Relaxed crystal structures

In2TiBr6 (P4/mnc), relaxed in r2SCAN+rVV10:
{"group": "P4/mnc", "cell": {"a": 7.027, "c": 10.699}, "sites": [["In", "4d", 0, 0.5, 0.25], ["Ti", "2a", 0, 0, 0], ["Br", "4e", 0, 0, 0.2364], ["Br", "8h", 0.2977, 0.1942, 0]]}
